Relaxed surfaces of Cr3Nb5Se20 (Pm)

Miller indices refer to the conventional cell with roughly a = 9.6 Å, b = 3.5 Å, c = 19.1 Å, beta = 91.6°. A slab's termination, or an adsorbate's site, needn't be the most stable one. Unless it was free, the lattice is the bulk crystal's, which may come from another functional.

A (10-1) slab (6 Cr, 10 Nb and 40 Se atoms, net moment 17.6 μB), relaxed in r2SCAN+rVV10 with the first 20 atoms held:
56
Lattice="3.5294 0 0 0 20.9181 0 0 0 31.2796" pbc="T T F"
Se 0 8.829 12.572
Se 0 19.175 12.795
Nb 1.765 13.463 13.226
Nb 1.765 3.039 13.558
Se 1.765 16.184 13.638
Se 1.765 5.75 13.882
Se 0 11.653 14.114
Se 0 1.229 14.387
Se 0 13.739 15.201
Se 0 3.29 15.546
Se 1.765 8.116 15.734
Se 1.765 18.761 16.074
Se 1.765 10.2 16.847
Se 1.765 20.829 17.198
Se 0 5.694 17.439
Se 0 16.286 17.567
Nb 0 8.406 17.714
Nb 0 19.01 18.055
Se 1.765 13.067 18.464
Se 1.765 2.664 18.769
Se 1.765 12.011 7.476
Se 1.765 1.854 7.749
Se 1.765 14.163 8.369
Se 1.765 3.956 8.799
Se 0 9.687 9.088
Se 0 20.325 9.236
Nb 0 12.403 9.402
Nb 0 2.135 9.712
Se 1.765 17.081 10.117
Se 1.765 6.691 10.419
Cr 1.765 9.151 10.816
Nb 1.765 19.387 10.917
Se 1.765 11.642 11.195
Se 0 14.313 11.446
Se 1.765 1.215 11.465
Se 0 3.887 11.787
Cr 0 16.766 11.985
Cr 0 6.37 12.175
Cr 1.765 5.119 19.161
Nb 1.765 15.363 19.265
Se 1.765 7.614 19.515
Se 0 10.275 19.795
Se 1.765 18.097 19.819
Se 0 20.783 20.107
Cr 0 12.737 20.325
Cr 0 2.344 20.523
Se 0 4.805 20.923
Se 0 15.149 21.146
Nb 1.765 9.425 21.567
Nb 1.765 19.97 21.873
Se 1.765 12.151 21.965
Se 1.765 1.771 22.242
Se 0 7.622 22.52
Se 0 18.19 22.863
Se 0 9.745 23.52
Se 0 20.322 23.806

A (20-3) slab (9 Cr, 15 Nb and 60 Se atoms, net moment 25.7 μB), relaxed in r2SCAN+rVV10 with the first 45 atoms held:
84
Lattice="3.5294 0 0 0 46.6191 0 0 0 30.2107" pbc="T T F"
Se 0 24.438 12.159
Se 1.765 15.564 12.524
Se 1.765 21.111 12.467
Cr 0 10.188 12.57
Se 1.765 28.974 12.61
Se 1.765 37.309 12.638
Nb 0 27.031 13.128
Se 0 42.937 13.12
Nb 1.765 6.664 13.332
Se 0 18.134 13.28
Se 0 12.537 13.398
Nb 1.765 23.227 13.66
Se 0 4.736 13.824
Se 0 34.621 13.882
Se 1.765 9.274 14.136
Se 1.765 39.159 14.106
Cr 0 20.454 14.247
Se 1.765 31.402 14.648
Nb 0 37.24 14.638
Se 1.765 25.818 14.69
Se 1.765 1.102 14.878
Nb 1.765 16.98 14.872
Se 0 6.555 15.333
Se 0 15.04 15.421
Se 0 22.677 15.47
Se 0 28.39 15.487
Cr 1.765 33.749 15.469
Se 1.765 19.582 15.764
Se 0 45.019 15.903
Se 1.765 41.691 16.21
Cr 0 30.769 16.314
Se 1.765 36.144 16.268
Se 1.765 2.936 16.354
Se 1.765 11.27 16.382
Nb 0 0.993 16.871
Se 0 16.898 16.864
Se 0 38.714 17.024
Nb 1.765 27.245 17.076
Se 0 33.118 17.142
Nb 1.765 43.807 17.404
Se 0 8.582 17.626
Se 0 25.316 17.568
Se 1.765 13.121 17.85
Se 1.765 29.854 17.88
Cr 0 41.034 17.991
Se 1.765 6.499 7.413
Se 0 3.826 8.453
Se 1.765 0.46 8.761
Se 1.765 8.386 8.81
Se 1.765 16.598 8.944
Nb 0 6.435 9.395
Se 0 44.189 9.406
Nb 1.765 2.59 9.937
Se 0 14.017 10.119
Se 1.765 18.554 10.213
Cr 0 46.462 10.544
Se 1.765 10.821 10.9
Nb 0 16.638 10.908
Se 1.765 5.229 10.958
Se 1.765 27.126 11.148
Nb 1.765 43.428 11.161
Se 0 41.396 11.369
Se 0 2.095 11.74
Se 0 7.812 11.741
Cr 1.765 13.173 11.725
Se 1.765 45.792 12.181
Se 1.765 5.563 18.377
Nb 0 11.082 18.359
Se 1.765 46.42 18.452
Nb 1.765 37.552 18.611
Se 0 27.147 19.035
Se 0 2.464 19.166
Se 0 35.606 19.216
Se 0 43.267 19.219
Cr 1.765 7.904 19.293
Se 1.765 40.163 19.496
Cr 0 4.894 20.016
Se 1.765 10.386 20.141
Se 0 37.512 20.589
Nb 1.765 1.361 20.771
Se 0 7.188 20.934
Se 0 46.063 21.461
Se 1.765 3.979 21.598
Se 0 1.401 22.73

A (10-2) slab (6 Cr, 10 Nb and 40 Se atoms, net moment 16.9 μB), relaxed in r2SCAN+rVV10 with the first 20 atoms held:
56
Lattice="3.5294 0 0 0 26.3065 0 0 0 29.2762" pbc="T T F"
Se 1.765 18.405 12.042
Nb 0 16.429 12.296
Cr 1.765 12.856 12.622
Cr 0 9.786 13.034
Nb 1.765 6.189 13.286
Se 0 4.21 13.499
Se 1.765 15.113 13.753
Se 1.765 0.463 14.025
Se 0 11.993 14.188
Se 1.765 8.658 14.454
Se 1.765 20.612 14.486
Se 0 23.949 14.655
Se 0 17.549 14.867
Se 0 5.797 15.251
Se 1.765 2.069 15.747
Nb 0 0.072 15.983
Nb 1.765 22.536 15.968
Cr 0 19.708 16.154
Nb 1.765 16.181 16.279
Se 0 14.182 16.546
Se 1.765 6.86 7.404
Se 1.765 0.68 7.893
Se 0 4.065 8.056
Se 0 24.026 8.148
Se 1.765 8.531 9.052
Nb 1.765 2.63 9.349
Nb 0 6.516 9.357
Cr 0 26.13 9.575
Se 0 20.999 9.72
Nb 1.765 23.038 9.787
Se 1.765 16.772 10.36
Se 1.765 5.102 10.734
Se 0 1.891 11.066
Se 0 13.951 11.148
Se 1.765 25.247 11.105
Se 1.765 10.65 11.469
Se 0 22.289 11.668
Se 0 7.551 11.873
Se 1.765 10.32 17.001
Se 1.765 24.959 17.368
Se 1.765 18.632 17.525
Se 0 7.409 17.728
Se 0 21.742 17.688
Se 1.765 4.284 18.083
Se 0 15.821 18.229
Se 0 1.149 18.468
Nb 0 9.663 18.926
Se 1.765 11.702 18.929
Cr 1.765 6.482 19.295
Cr 0 3.415 19.63
Nb 1.765 26.136 19.896
Se 0 24.139 20.297
Se 1.765 8.705 20.587
Se 0 5.561 20.828
Se 1.765 2.304 21.08
Se 0 25.889 21.841
